Relaxed structures from a DFT study of Ti(NMe2)4 adsorbed on fluorinated monoclinic ZrO2(-111), with 18.0 F per nm²

They can include metastable forms and reference structures, such as a clean host or a free molecule. Learned potentials proposed many of the starting structures, and made any amorphous part.

A slab (C8F48H24N4O48TiZr36), relaxed in r2SCAN+rVV10 with the first 48 atoms held:
169
Lattice="11.9703 0 0 -4.9808 11.1149 0 0 0 35" pbc="T T F"
F 9.416 1.998 5.005
F 3.769 5.708 5.004
F -1.879 9.416 5
F 6.556 1.361 5.582
F 0.907 5.067 5.582
F 7.224 8.771 5.582
F 2.499 2.95 5.812
F 8.819 6.657 5.812
F 3.168 10.36 5.813
F -0.054 2.424 5.918
F 6.268 6.127 5.92
F 0.618 9.832 5.919
F 1.662 0.015 6.116
F 7.983 3.722 6.116
F 2.332 7.427 6.116
F 10.669 0.321 6.457
F 5.018 4.027 6.457
F -0.633 7.733 6.457
Zr 9.733 2.516 6.792
Zr 4.082 6.221 6.792
Zr -1.568 9.925 6.79
O 4.276 0.652 6.855
O -1.375 4.358 6.854
O 4.945 8.062 6.856
Zr 6.382 0.217 7.083
Zr 0.731 3.923 7.081
Zr 7.05 7.628 7.082
Zr 3.832 2.529 7.253
Zr -1.818 6.235 7.253
Zr 4.502 9.94 7.253
F 8.421 0.907 7.529
F 2.77 4.612 7.528
F -2.88 8.319 7.529
Zr 0.495 0.382 7.725
Zr 6.815 4.087 7.724
Zr 1.165 7.793 7.724
F 1.828 2.098 7.913
F 8.149 5.802 7.914
F 2.499 9.507 7.915
O 5.924 2.207 7.965
O 0.273 5.912 7.965
O 6.593 9.617 7.966
O -0.662 2.122 8.224
O 5.658 5.827 8.225
O 0.008 9.533 8.225
O 8.57 3.279 8.473
O 2.92 6.984 8.473
O -2.73 10.69 8.473
O 3.858 2.975 9.204
O -1.78 6.697 9.205
O 4.524 10.381 9.195
O 6.656 0.245 9.528
O 7.336 7.648 9.535
O 1.031 3.973 9.557
O 0.218 0.291 9.836
O 6.544 4.002 9.847
O 0.91 7.698 9.806
Zr 6.229 9.438 10.139
O 4.215 0.452 10.209
Zr 5.527 2.02 10.171
O -1.407 4.151 10.211
Zr -0.091 5.734 10.157
Zr -0.292 2.386 10.331
Zr 6.044 6.082 10.342
O 4.908 7.887 10.324
Zr 0.374 9.769 10.38
Zr 8.615 3.542 10.513
Zr 2.949 7.277 10.534
Zr -2.696 10.968 10.519
O 9.728 1.735 10.589
O 4.078 5.476 10.56
O -1.568 9.138 10.636
Zr 8.422 0.166 10.733
Zr 2.826 3.881 10.758
Zr -2.846 7.55 10.765
O 1.74 1.915 11.024
O 8.128 5.589 11.03
O 2.459 9.346 11.042
O 7.317 1.971 11.386
O 1.687 5.717 11.441
O -3.973 9.376 11.382
O 4.483 2.888 11.73
O -1.222 6.421 11.719
O 5.152 10.338 11.674
F 0.495 8.109 12.28
O -0.255 2.778 12.432
O 6.248 6.526 12.375
O 0.519 10.514 12.371
O 2.63 0.138 12.616
O 8.97 3.712 12.634
O 3.182 7.512 12.736
O 2.388 3.701 12.844
O 8.087 0.025 12.923
O -3.133 7.429 12.939
F 0.138 0.162 13.039
Zr 1.48 1.867 13.112
Zr 7.912 5.547 13.12
Zr 2.066 9.298 13.135
F 6.51 3.851 13.171
O 4.291 5.372 13.44
F 6.25 8.847 13.432
Zr 7.736 2.051 13.598
Zr 2.264 5.725 13.627
Zr -3.575 9.452 13.632
F 5.595 1.576 13.681
Zr -0.996 7.22 13.656
Zr 5.12 10.787 13.653
Zr 4.43 3.459 13.811
F 0.166 5.112 13.842
O -1.508 9.136 13.82
O 9.785 1.611 13.998
Zr 5.062 7.176 14.121
Zr -0.733 10.986 14.069
Zr -1.383 3.446 14.182
F -2.197 5.474 14.216
F 3.218 1.853 14.413
F 1.088 7.343 14.355
F 3.887 9.249 14.406
F 6.753 5.962 14.75
F 0.398 2.405 14.807
F 1.019 9.868 14.76
F 8.454 3.529 14.943
F -3.02 10.96 14.905
F 2.746 4.327 15.108
F 3.295 6.779 15.174
F 8.113 8.462 15.231
F 7.441 1.134 15.263
F 6.207 10.607 15.252
F 5.385 3.467 15.479
F -1.14 7.173 15.581
F 4.391 0.195 15.943
F 5.509 7.803 15.858
H 0.962 4.073 16.314
H 0.044 5.607 16.348
N -1.16 3.833 16.431
H 9.437 5.494 16.471
H 4.104 10.993 16.615
H 1.188 1.216 16.664
C 0.095 4.583 16.723
C 9.686 4.601 17.046
H 2.56 2.27 17.074
H 8.796 3.983 17.135
H 8.788 1.488 17.27
H 6.08 9.708 17.416
C 9.206 0.502 17.506
C 1.834 1.553 17.48
H 2.39 0.671 17.82
H 0.254 4.679 17.805
N 10.594 0.591 17.898
H -1.998 4.947 18.041
Ti -0.751 2.336 18.063
C 6.199 10.425 18.233
H 8.585 0.058 18.296
H -4.709 10.542 18.446
N 1.043 2.125 18.555
H 5.71 10.01 19.126
H 2.577 3.218 19.495
C 1.819 2.454 19.723
N 10.395 2.899 19.68
H -0.415 4.668 19.744
H 9.184 1.229 20.057
H 2.354 1.57 20.096
C -1.206 4.157 20.298
H -2.064 4.841 20.364
C 9.425 2.196 20.492
H 1.176 2.825 20.52
H 8.496 2.775 20.59
H -0.836 3.996 21.32
H 9.813 2.028 21.506

A slab (C8F48H24N4O48TiZr36), relaxed in r2SCAN+rVV10 with the first 48 atoms held:
169
Lattice="11.9703 0 0 -4.9808 11.1149 0 0 0 35" pbc="T T F"
F 9.416 1.998 5.005
F 3.769 5.708 5.004
F -1.879 9.416 5
F 6.556 1.361 5.582
F 0.907 5.067 5.582
F 7.224 8.771 5.582
F 2.499 2.95 5.812
F 8.819 6.657 5.812
F 3.168 10.36 5.813
F -0.054 2.424 5.918
F 6.268 6.127 5.92
F 0.618 9.832 5.919
F 1.662 0.015 6.116
F 7.983 3.722 6.116
F 2.332 7.427 6.116
F 10.669 0.321 6.457
F 5.018 4.027 6.457
F -0.633 7.733 6.457
Zr 9.733 2.516 6.792
Zr 4.082 6.221 6.792
Zr -1.568 9.925 6.79
O 4.276 0.652 6.855
O -1.375 4.358 6.854
O 4.945 8.062 6.856
Zr 6.382 0.217 7.083
Zr 0.731 3.923 7.081
Zr 7.05 7.628 7.082
Zr 3.832 2.529 7.253
Zr -1.818 6.235 7.253
Zr 4.502 9.94 7.253
F 8.421 0.907 7.529
F 2.77 4.612 7.528
F -2.88 8.319 7.529
Zr 0.495 0.382 7.725
Zr 6.815 4.087 7.724
Zr 1.165 7.793 7.724
F 1.828 2.098 7.913
F 8.149 5.802 7.914
F 2.499 9.507 7.915
O 5.924 2.207 7.965
O 0.273 5.912 7.965
O 6.593 9.617 7.966
O -0.662 2.122 8.224
O 5.658 5.827 8.225
O 0.008 9.533 8.225
O 8.57 3.279 8.473
O 2.92 6.984 8.473
O -2.73 10.69 8.473
O 3.852 2.974 9.203
O -1.792 6.662 9.201
O 4.52 10.369 9.201
O 6.655 0.256 9.524
O 1.014 3.952 9.532
O 7.333 7.653 9.519
O 0.232 0.282 9.846
O 6.548 3.998 9.847
O 0.894 7.695 9.845
Zr -0.075 5.712 10.126
Zr 6.222 9.438 10.143
Zr 5.531 2.043 10.154
O 4.243 0.463 10.307
Zr -0.279 2.359 10.336
O -1.401 4.166 10.335
Zr 6.032 6.073 10.327
O 4.919 7.879 10.301
Zr 0.391 9.785 10.344
O 9.687 1.74 10.533
O 4.063 5.46 10.546
Zr 2.954 7.255 10.548
Zr -2.683 10.944 10.538
Zr 8.617 3.547 10.553
O -1.571 9.133 10.585
Zr 8.435 0.165 10.736
Zr -2.87 7.561 10.738
Zr 2.803 3.881 10.782
O 1.828 1.898 11.012
O 8.1 5.616 11.035
O 2.435 9.333 11.032
O 7.29 1.965 11.402
O 1.668 5.661 11.41
O -3.982 9.35 11.391
O 4.494 2.969 11.718
O -1.168 6.584 11.686
O 5.183 10.363 11.695
O -0.292 2.446 12.339
O 6.053 6.327 12.397
O 0.439 10.137 12.412
O 3.334 7.553 12.634
O 2.603 0.023 12.671
O 8.802 3.744 12.717
O 8.073 0.007 12.906
O 2.338 3.679 12.922
O -3.225 7.353 12.903
F 0.819 7.546 12.924
Zr 1.409 1.824 13.08
Zr 7.779 5.508 13.141
F 0.189 0.023 13.236
Zr 2.155 9.243 13.151
F 6.407 3.78 13.362
F 5.478 1.409 13.521
F -0.155 4.897 13.523
F 6.233 8.746 13.484
Zr 7.706 2.01 13.598
Zr -1.162 6.985 13.623
Zr -3.583 9.347 13.668
Zr 5.133 10.81 13.694
Zr 4.344 3.365 13.772
Zr 1.908 5.692 13.771
O 3.999 5.321 13.889
O -1.513 8.908 13.931
O 9.713 1.599 14.067
Zr 4.873 7.132 14.104
Zr -0.756 10.821 14.138
F 3.15 1.792 14.441
F 3.917 9.294 14.444
F -2.424 5.556 14.516
F 0.337 2.404 14.798
F 6.671 6.015 14.77
F 1.018 9.643 14.776
Zr -1.518 3.402 14.857
F 2.696 7.21 14.927
F 0.246 6.724 15.046
F -2.859 10.721 15.024
F 8.368 3.437 15.149
F 7.248 1.066 15.209
F 1.922 4.55 15.316
F 8.085 8.328 15.257
F 6.108 10.519 15.355
F 5.132 3.255 15.52
F 4.512 0.153 15.952
F 5.084 7.511 15.951
F -0.724 4.651 16.182
H 9.601 0.497 16.677
H 0.079 1.129 16.838
H 8.39 1.756 16.941
N 10.383 2.468 16.863
H 6.766 4.907 16.866
H 7.855 7.005 17.089
C 9.393 1.435 17.199
H 0.492 2.798 17.249
H 1.173 5.277 17.342
C -0.265 2.019 17.37
H 7.417 3.46 17.62
C 7.331 4.541 17.727
N 8.633 5.183 17.797
H -2.509 7.118 17.83
C 8.49 6.628 17.895
H 0.934 6.929 17.911
Ti -1.726 4.258 18.132
C 0.898 5.872 18.207
H 9.438 1.23 18.271
H -0.354 1.766 18.429
H 6.741 4.756 18.628
N -0.413 5.511 18.701
H 8.017 6.912 18.846
H 1.659 5.726 18.988
H 7.89 2.98 19.671
H -0.763 7.328 19.71
N 9.967 3.312 19.786
C -0.75 6.247 19.906
C 8.728 2.824 20.348
H 0.035 3.442 20.298
H -1.735 5.962 20.279
H 8.784 1.747 20.568
C -0.9 3.039 20.687
H -0.016 6.064 20.704
H -0.769 1.957 20.842
H 8.496 3.332 21.296
H -1.08 3.483 21.677

A slab (C8F48H24N4O48TiZr36), relaxed in r2SCAN+rVV10 with the first 48 atoms held:
169
Lattice="11.9703 0 0 -4.9808 11.1149 0 0 0 35" pbc="T T F"
F 9.416 1.998 5.005
F 3.769 5.708 5.004
F -1.879 9.416 5
F 6.556 1.361 5.582
F 0.907 5.067 5.582
F 7.224 8.771 5.582
F 2.499 2.95 5.812
F 8.819 6.657 5.812
F 3.168 10.36 5.813
F -0.054 2.424 5.918
F 6.268 6.127 5.92
F 0.618 9.832 5.919
F 1.662 0.015 6.116
F 7.983 3.722 6.116
F 2.332 7.427 6.116
F 10.669 0.321 6.457
F 5.018 4.027 6.457
F -0.633 7.733 6.457
Zr 9.733 2.516 6.792
Zr 4.082 6.221 6.792
Zr -1.568 9.925 6.79
O 4.276 0.652 6.855
O -1.375 4.358 6.854
O 4.945 8.062 6.856
Zr 6.382 0.217 7.083
Zr 0.731 3.923 7.081
Zr 7.05 7.628 7.082
Zr 3.832 2.529 7.253
Zr -1.818 6.235 7.253
Zr 4.502 9.94 7.253
F 8.421 0.907 7.529
F 2.77 4.612 7.528
F -2.88 8.319 7.529
Zr 0.495 0.382 7.725
Zr 6.815 4.087 7.724
Zr 1.165 7.793 7.724
F 1.828 2.098 7.913
F 8.149 5.802 7.914
F 2.499 9.507 7.915
O 5.924 2.207 7.965
O 0.273 5.912 7.965
O 6.593 9.617 7.966
O -0.662 2.122 8.224
O 5.658 5.827 8.225
O 0.008 9.533 8.225
O 8.57 3.279 8.473
O 2.92 6.984 8.473
O -2.73 10.69 8.473
O 3.851 2.972 9.202
O -1.793 6.666 9.202
O 4.521 10.368 9.196
O 6.654 0.253 9.518
O 1.01 3.958 9.535
O 7.333 7.645 9.514
O 0.227 0.283 9.846
O 6.55 3.996 9.846
O 0.894 7.696 9.843
Zr -0.083 5.718 10.13
Zr 6.237 9.427 10.126
Zr 5.528 2.042 10.152
O 4.245 0.462 10.311
Zr -0.283 2.365 10.349
O -1.406 4.168 10.323
Zr 6.033 6.067 10.326
O 4.926 7.875 10.305
Zr 0.389 9.782 10.344
Zr 8.618 3.544 10.549
O 4.059 5.46 10.536
Zr 2.955 7.257 10.544
Zr -2.688 10.939 10.543
O 9.694 1.733 10.552
O -1.566 9.134 10.583
Zr 8.422 0.16 10.723
Zr 2.8 3.889 10.775
Zr -2.871 7.57 10.751
O 1.818 1.902 11.005
O 8.106 5.61 11.037
O 2.436 9.33 11.033
O 7.293 1.961 11.398
O 1.668 5.671 11.409
O -3.977 9.348 11.37
O 4.502 2.977 11.711
O -1.176 6.594 11.696
O 5.162 10.341 11.671
O -0.274 2.538 12.363
O 6.039 6.266 12.395
O 0.448 10.125 12.416
O 3.343 7.547 12.633
O 2.624 0.042 12.665
O 8.836 3.726 12.717
O 2.359 3.693 12.915
O -3.249 7.371 12.906
F 0.815 7.551 12.929
O 3.103 11.106 12.896
F 0.189 0.062 13.024
Zr 1.443 1.833 13.07
Zr 7.793 5.503 13.134
Zr 2.166 9.237 13.163
F 6.44 3.762 13.377
F 6.236 8.673 13.372
F 5.496 1.407 13.506
F -0.143 4.921 13.511
Zr 7.73 1.988 13.593
Zr -1.181 7.018 13.634
Zr 5.179 10.775 13.623
Zr -3.654 9.369 13.749
Zr 4.368 3.371 13.762
Zr 1.904 5.707 13.768
O 3.99 5.32 13.93
O -1.552 8.934 13.948
O 9.755 1.541 14.031
Zr 4.881 7.113 14.094
Zr -0.754 10.823 14.115
F 3.169 1.806 14.429
F 3.971 9.306 14.446
F -2.423 5.554 14.482
Zr -1.454 3.372 14.726
F 0.399 2.375 14.785
F 6.68 6.007 14.764
F 1.025 9.643 14.777
F 2.68 7.25 14.91
F -2.892 10.776 15.016
F 8.441 3.385 15.127
F 0.22 6.744 15.054
F 6.461 10.353 15.11
F 7.249 1.061 15.204
F 1.882 4.574 15.314
F 8.144 8.251 15.285
F 5.136 3.238 15.515
F 4.496 0.145 15.936
F 5.106 7.528 15.934
F -0.781 4.619 16.117
H 9.816 0.375 16.507
H 0.23 1.133 16.772
H 8.525 1.547 16.817
N 10.468 2.388 16.765
H 6.726 4.723 16.81
C 9.549 1.285 17.06
H 7.735 6.849 17.13
H 0.552 2.821 17.181
C -0.168 2.008 17.293
H 1.098 5.256 17.318
H 7.432 3.268 17.494
C 7.3 4.339 17.657
N 8.572 5.03 17.771
C 8.372 6.461 17.93
H -2.646 6.99 17.901
H 0.84 6.876 17.965
H 9.609 1.034 18.122
Ti -1.764 4.134 18.066
C 0.815 5.805 18.21
H -0.26 1.751 18.351
H 6.693 4.481 18.562
N -0.493 5.407 18.681
H 7.875 6.686 18.885
H 1.576 5.63 18.985
H 7.885 2.73 19.544
N 9.948 3.134 19.693
H -0.883 7.184 19.747
C -0.85 6.097 19.907
C 8.72 2.586 20.226
H 0.003 3.32 20.236
H -1.832 5.781 20.265
H 8.814 1.506 20.42
C -0.922 2.874 20.601
H -0.754 1.793 20.729
H -0.117 5.902 20.703
H 8.459 3.059 21.185
H -1.129 3.284 21.601

A slab (C8F48H24N4O48TiZr36), relaxed in r2SCAN+rVV10 with the first 48 atoms held:
169
Lattice="11.9703 0 0 -4.9808 11.1149 0 0 0 35" pbc="T T F"
F 9.416 1.998 5.005
F 3.769 5.708 5.004
F -1.879 9.416 5
F 6.556 1.361 5.582
F 0.907 5.067 5.582
F 7.224 8.771 5.582
F 2.499 2.95 5.812
F 8.819 6.657 5.812
F 3.168 10.36 5.813
F -0.054 2.424 5.918
F 6.268 6.127 5.92
F 0.618 9.832 5.919
F 1.662 0.015 6.116
F 7.983 3.722 6.116
F 2.332 7.427 6.116
F 10.669 0.321 6.457
F 5.018 4.027 6.457
F -0.633 7.733 6.457
Zr 9.733 2.516 6.792
Zr 4.082 6.221 6.792
Zr -1.568 9.925 6.79
O 4.276 0.652 6.855
O -1.375 4.358 6.854
O 4.945 8.062 6.856
Zr 6.382 0.217 7.083
Zr 0.731 3.923 7.081
Zr 7.05 7.628 7.082
Zr 3.832 2.529 7.253
Zr -1.818 6.235 7.253
Zr 4.502 9.94 7.253
F 8.421 0.907 7.529
F 2.77 4.612 7.528
F -2.88 8.319 7.529
Zr 0.495 0.382 7.725
Zr 6.815 4.087 7.724
Zr 1.165 7.793 7.724
F 1.828 2.098 7.913
F 8.149 5.802 7.914
F 2.499 9.507 7.915
O 5.924 2.207 7.965
O 0.273 5.912 7.965
O 6.593 9.617 7.966
O -0.662 2.122 8.224
O 5.658 5.827 8.225
O 0.008 9.533 8.225
O 8.57 3.279 8.473
O 2.92 6.984 8.473
O -2.73 10.69 8.473
O 3.849 2.977 9.217
O -1.79 6.649 9.197
O 4.519 10.366 9.2
O 6.642 0.257 9.508
O 7.335 7.664 9.493
O 1.018 3.943 9.561
O 0.234 0.283 9.837
O 0.89 7.689 9.844
O 6.545 3.995 9.85
Zr -0.065 5.712 10.144
Zr 6.227 9.432 10.124
Zr 5.521 2.045 10.16
O 4.242 0.46 10.331
Zr -0.279 2.352 10.334
Zr 6.035 6.075 10.32
O 4.927 7.88 10.277
Zr 0.378 9.778 10.344
O -1.395 4.16 10.382
O 9.664 1.741 10.514
Zr 2.961 7.247 10.55
Zr -2.69 10.949 10.533
Zr 8.608 3.556 10.555
O 4.082 5.449 10.554
O -1.586 9.142 10.578
Zr 8.412 0.165 10.711
Zr -2.874 7.56 10.72
Zr 2.808 3.872 10.823
O 1.873 1.882 11.024
O 8.087 5.646 11.022
O 2.403 9.334 11.02
O 7.263 1.936 11.403
O 1.712 5.668 11.4
O -4.017 9.356 11.399
O -1.175 6.621 11.661
O 5.205 10.383 11.698
O 4.515 2.954 11.776
O -0.273 2.263 12.315
O 6.031 6.348 12.407
O 0.417 10.12 12.437
O 3.445 7.679 12.602
O 8.608 3.752 12.665
O -2.434 11.066 12.699
O -3.24 7.366 12.867
O 3.073 11.098 12.864
O 2.301 3.619 12.984
F 0.842 7.5 13.003
Zr 1.381 1.757 13.11
Zr 7.754 5.521 13.163
Zr 2.137 9.214 13.156
F -0.089 4.983 13.304
Zr 7.722 2.034 13.567
F 6.381 3.782 13.586
Zr -1.191 6.871 13.628
F 6.159 8.824 13.646
Zr -3.531 9.299 13.644
Zr 5.041 10.789 13.639
F -4.822 11.057 13.57
F 5.577 1.388 13.693
O 9.739 1.636 13.803
Zr 4.32 3.338 13.834
O 3.933 5.296 13.892
Zr 1.805 5.579 13.893
O -1.481 8.83 13.964
Zr 4.832 7.093 14.078
Zr -0.755 10.758 14.174
F 3.184 1.7 14.427
F 9.406 5.661 14.531
F 3.851 9.371 14.541
F 6.625 6.038 14.789
F 1.033 9.641 14.813
F 2.631 7.222 14.861
F 0.356 2.123 14.954
F 0.182 6.552 15.117
F -2.761 10.629 15.084
F 7.672 0.946 15.24
F 8.515 3.256 15.286
F 8.011 8.385 15.283
F 1.884 4.46 15.438
Zr 10.353 2.369 15.648
F 4.957 3.252 15.647
F 10.584 0.214 15.674
F 4.989 7.507 15.944
F 4.555 0.135 15.987
F -0.97 4.126 15.984
H 2.481 8.928 16.779
H 6.546 0.147 17.047
H 5.708 9.474 17.106
H 7.419 9.78 17.427
H 0.16 1.695 17.534
N 10.043 2.072 17.814
H 3.797 8.41 17.842
C 2.877 8.99 17.796
H 9.553 4.152 17.931
C 6.472 9.464 17.882
H 8.171 3.049 17.976
C 6.904 0.085 18.073
H -0.221 3.35 18.076
C -0.497 2.298 18.176
H 6.581 8.424 18.21
N 3.11 10.365 18.178
C 9.198 3.189 18.314
H 7.113 1.108 18.415
H 2.137 8.534 18.467
H 1.112 10.809 18.702
Ti 9.518 0.233 18.84
N 6.104 10.323 19
H -0.267 1.98 19.196
H 9.204 3.232 19.406
H -3.914 10.613 19.735
C 7.07 10.261 20.07
H 7.197 9.228 20.421
N 8.999 0.774 20.594
H 2.171 10.896 20.671
H 10.783 1.851 20.95
H 6.754 10.866 20.92
C 7.766 0.441 21.278
C 9.847 1.583 21.443
H 7.183 1.343 21.514
H 9.348 2.52 21.73
H 2.996 11.046 22.228
H 10.104 1.054 22.372

A slab (C8F48H24N4O48TiZr36), relaxed in r2SCAN+rVV10 with the first 48 atoms held:
169
Lattice="11.9703 0 0 -4.9808 11.1149 0 0 0 35" pbc="T T F"
F 9.416 1.998 5.005
F 3.769 5.708 5.004
F -1.879 9.416 5
F 6.556 1.361 5.582
F 0.907 5.067 5.582
F 7.224 8.771 5.582
F 2.499 2.95 5.812
F 8.819 6.657 5.812
F 3.168 10.36 5.813
F -0.054 2.424 5.918
F 6.268 6.127 5.92
F 0.618 9.832 5.919
F 1.662 0.015 6.116
F 7.983 3.722 6.116
F 2.332 7.427 6.116
F 10.669 0.321 6.457
F 5.018 4.027 6.457
F -0.633 7.733 6.457
Zr 9.733 2.516 6.792
Zr 4.082 6.221 6.792
Zr -1.568 9.925 6.79
O 4.276 0.652 6.855
O -1.375 4.358 6.854
O 4.945 8.062 6.856
Zr 6.382 0.217 7.083
Zr 0.731 3.923 7.081
Zr 7.05 7.628 7.082
Zr 3.832 2.529 7.253
Zr -1.818 6.235 7.253
Zr 4.502 9.94 7.253
F 8.421 0.907 7.529
F 2.77 4.612 7.528
F -2.88 8.319 7.529
Zr 0.495 0.382 7.725
Zr 6.815 4.087 7.724
Zr 1.165 7.793 7.724
F 1.828 2.098 7.913
F 8.149 5.802 7.914
F 2.499 9.507 7.915
O 5.924 2.207 7.965
O 0.273 5.912 7.965
O 6.593 9.617 7.966
O -0.662 2.122 8.224
O 5.658 5.827 8.225
O 0.008 9.533 8.225
O 8.57 3.279 8.473
O 2.92 6.984 8.473
O -2.73 10.69 8.473
O 3.852 2.967 9.195
O -1.799 6.67 9.206
O 4.521 10.371 9.198
O 6.656 0.239 9.509
O 1.001 3.953 9.515
O 7.331 7.652 9.526
O 0.223 0.284 9.839
O 6.544 3.995 9.839
O 0.893 7.699 9.841
Zr 5.558 2.019 10.123
Zr -0.101 5.731 10.14
Zr 6.228 9.429 10.129
O 4.25 0.462 10.299
Zr -0.286 2.364 10.333
O -1.401 4.166 10.318
Zr 6.04 6.068 10.341
O 4.921 7.872 10.314
Zr 0.385 9.773 10.334
Zr 8.604 3.538 10.543
Zr 2.957 7.246 10.544
Zr -2.692 10.953 10.539
O 9.719 1.735 10.557
O 4.073 5.443 10.566
O -1.579 9.147 10.567
Zr 8.42 0.178 10.747
Zr 2.771 3.884 10.741
Zr -2.871 7.581 10.77
O 1.772 1.911 11.022
O 8.102 5.606 11.04
O 2.449 9.318 11.035
O 7.317 1.955 11.365
O 1.672 5.668 11.373
O -3.975 9.367 11.385
O 4.477 2.928 11.675
O -1.179 6.632 11.713
O 5.147 10.352 11.678
O -0.264 2.608 12.403
O 6.074 6.331 12.407
O 0.422 10.052 12.399
O 2.672 0.109 12.645
O 8.972 3.761 12.661
O 3.326 7.491 12.663
O 2.404 3.688 12.882
O -3.253 7.383 12.922
O 3.07 11.109 12.903
F 0.182 0.096 12.974
F 6.494 3.802 12.968
F 0.843 7.526 12.967
Zr 1.508 1.825 13.138
Zr 7.832 5.516 13.149
Zr 2.178 9.236 13.142
F -0.083 4.962 13.349
F 6.203 8.7 13.343
F 5.554 1.285 13.357
Zr 4.49 3.359 13.621
Zr 5.158 10.779 13.627
Zr -1.136 7.072 13.681
Zr 7.599 1.982 13.794
Zr 1.961 5.676 13.776
Zr -3.709 9.379 13.762
O -1.606 8.966 13.946
O 9.698 1.543 14.027
O 4.07 5.244 13.982
Zr -1.41 3.382 14.097
Zr 4.912 7.09 14.104
Zr -0.751 10.805 14.079
F 3.292 1.874 14.431
F -2.33 5.534 14.408
F 3.963 9.283 14.424
F 0.346 2.176 14.755
F 6.663 5.872 14.762
F 0.998 9.576 14.755
F 8.387 3.462 14.982
F 0.296 6.585 15.044
F 2.789 7.13 14.987
F -2.907 10.847 14.961
F 5.828 2.945 15.068
F 6.475 10.371 15.075
F 7.421 0.822 15.291
F 1.841 4.471 15.251
F 8.013 8.241 15.256
F 4.548 0.191 15.877
F -1.075 3.887 15.892
F 5.248 7.605 15.892
H -1.686 7.437 16.115
H -0.865 8.891 16.782
H 2.951 9.345 16.816
C -1.546 8.077 17.036
H -2.551 8.479 17.22
H 1.432 5.957 17.29
H -1.974 5.483 17.589
H 3.181 7.782 17.615
H 1.23 10.891 17.662
C 2.923 8.826 17.785
H 1.323 4.361 18.031
H 2.885 5.209 17.969
C 1.803 5.347 18.119
N -1.041 7.306 18.111
C -1.891 6.177 18.437
N 1.623 8.951 18.398
H 3.713 9.274 18.409
C 1.258 10.34 18.611
H -2.907 6.5 18.706
H 0.267 10.417 19.068
Ti 0.535 7.604 19.201
H -1.479 5.619 19.282
H 1.977 10.849 19.271
N 1.512 5.984 19.385
H 1.435 4.224 20.546
H 3.012 5.025 20.513
C 1.928 5.208 20.526
H -2.101 7.822 20.82
N -0.041 8.165 20.928
H 1.962 8.672 21.309
H 1.679 5.73 21.45
C -1.361 8.241 21.503
H -1.648 9.281 21.719
C 0.979 8.725 21.789
H 0.778 9.78 22.027
H -1.419 7.686 22.452
H 1.046 8.179 22.742

A slab (F48O48Zr36), relaxed in r2SCAN+rVV10 with the first 48 atoms held:
132
Lattice="11.9703 0 0 -4.9808 11.1149 0 0 0 28" pbc="T T F"
F 9.416 1.998 5.005
F 3.769 5.708 5.004
F -1.879 9.416 5
F 6.556 1.361 5.582
F 0.907 5.067 5.582
F 7.224 8.771 5.582
F 2.499 2.95 5.812
F 8.819 6.657 5.812
F 3.168 10.36 5.813
F -0.054 2.424 5.918
F 6.268 6.127 5.92
F 0.618 9.832 5.919
F 1.662 0.015 6.116
F 7.983 3.722 6.116
F 2.332 7.427 6.116
F 10.669 0.321 6.457
F 5.018 4.027 6.457
F -0.633 7.733 6.457
Zr 9.733 2.516 6.792
Zr 4.082 6.221 6.792
Zr -1.568 9.925 6.79
O 4.276 0.652 6.855
O -1.375 4.358 6.854
O 4.945 8.062 6.856
Zr 6.382 0.217 7.083
Zr 0.731 3.923 7.081
Zr 7.05 7.628 7.082
Zr 3.832 2.529 7.253
Zr -1.818 6.235 7.253
Zr 4.502 9.94 7.253
F 8.421 0.907 7.529
F 2.77 4.612 7.528
F -2.88 8.319 7.529
Zr 0.495 0.382 7.725
Zr 6.815 4.087 7.724
Zr 1.165 7.793 7.724
F 1.828 2.098 7.913
F 8.149 5.802 7.914
F 2.499 9.507 7.915
O 5.924 2.207 7.965
O 0.273 5.912 7.965
O 6.593 9.617 7.966
O -0.662 2.122 8.224
O 5.658 5.827 8.225
O 0.008 9.533 8.225
O 8.57 3.279 8.473
O 2.92 6.984 8.473
O -2.73 10.69 8.473
O 3.852 2.964 9.223
O -1.774 6.709 9.209
O 4.531 10.404 9.188
O 6.66 0.255 9.538
O 7.34 7.661 9.533
O 1.046 3.963 9.571
O 0.224 0.304 9.826
O 6.544 4.005 9.844
O 0.907 7.689 9.808
Zr 6.214 9.442 10.142
O 4.215 0.457 10.212
Zr 5.534 2.024 10.192
O -1.409 4.156 10.181
Zr -0.091 5.732 10.177
Zr -0.273 2.379 10.301
Zr 6.036 6.091 10.331
O 4.9 7.877 10.276
Zr 0.381 9.769 10.373
Zr 8.612 3.553 10.493
Zr 2.948 7.263 10.535
Zr -2.696 10.987 10.518
O 9.747 1.749 10.603
O 4.078 5.459 10.576
O -1.566 9.153 10.65
Zr 8.43 0.175 10.744
Zr 2.827 3.857 10.806
Zr -2.841 7.569 10.755
O 8.113 5.618 11.013
O 2.463 9.338 11.024
O 1.735 1.896 11.099
O 7.342 1.998 11.402
O -3.973 9.402 11.372
O 1.685 5.702 11.463
O 5.107 10.275 11.667
O 4.517 2.878 11.777
O -1.224 6.404 11.751
F 0.45 8.173 12.254
O 0.562 10.565 12.337
O -0.21 2.915 12.367
O 6.247 6.595 12.366
O 8.974 3.801 12.601
O 2.645 0.122 12.653
O 3.193 7.501 12.713
O 8.081 0.034 12.921
F 0.051 0.251 12.886
O 2.396 3.683 12.893
O -3.123 7.493 12.944
Zr 7.904 5.641 13.1
Zr 2.089 9.282 13.114
Zr 1.469 1.843 13.232
F 6.575 3.879 13.258
O 4.317 5.389 13.458
F 6.292 8.927 13.496
Zr 7.804 2.071 13.647
Zr -3.555 9.557 13.603
O 9.859 1.675 13.739
Zr 2.283 5.729 13.659
Zr -1.005 7.276 13.698
Zr 5.095 10.815 13.666
F 5.696 1.605 13.799
Zr -1.358 3.546 13.875
Zr 4.463 3.491 13.865
F 0.172 5.176 13.89
O -1.51 9.198 13.898
Zr -0.642 11.023 14.008
Zr 5.066 7.223 14.139
F -2.216 5.518 14.245
F 1.129 7.419 14.292
F 3.283 1.843 14.41
F 3.881 9.228 14.374
F 6.781 6.03 14.744
F 1.084 9.943 14.733
F 1.539 0.194 14.771
F 0.271 2.611 14.824
F 8.72 3.454 15.009
F 2.755 4.35 15.135
F 3.302 6.804 15.175
F 7.726 1.055 15.271
F -3.796 8.665 15.253
F 5.995 10.751 15.345
F 5.416 3.512 15.522
F -1.008 7.091 15.592
F 4.234 0.038 15.893
F 5.529 7.841 15.854
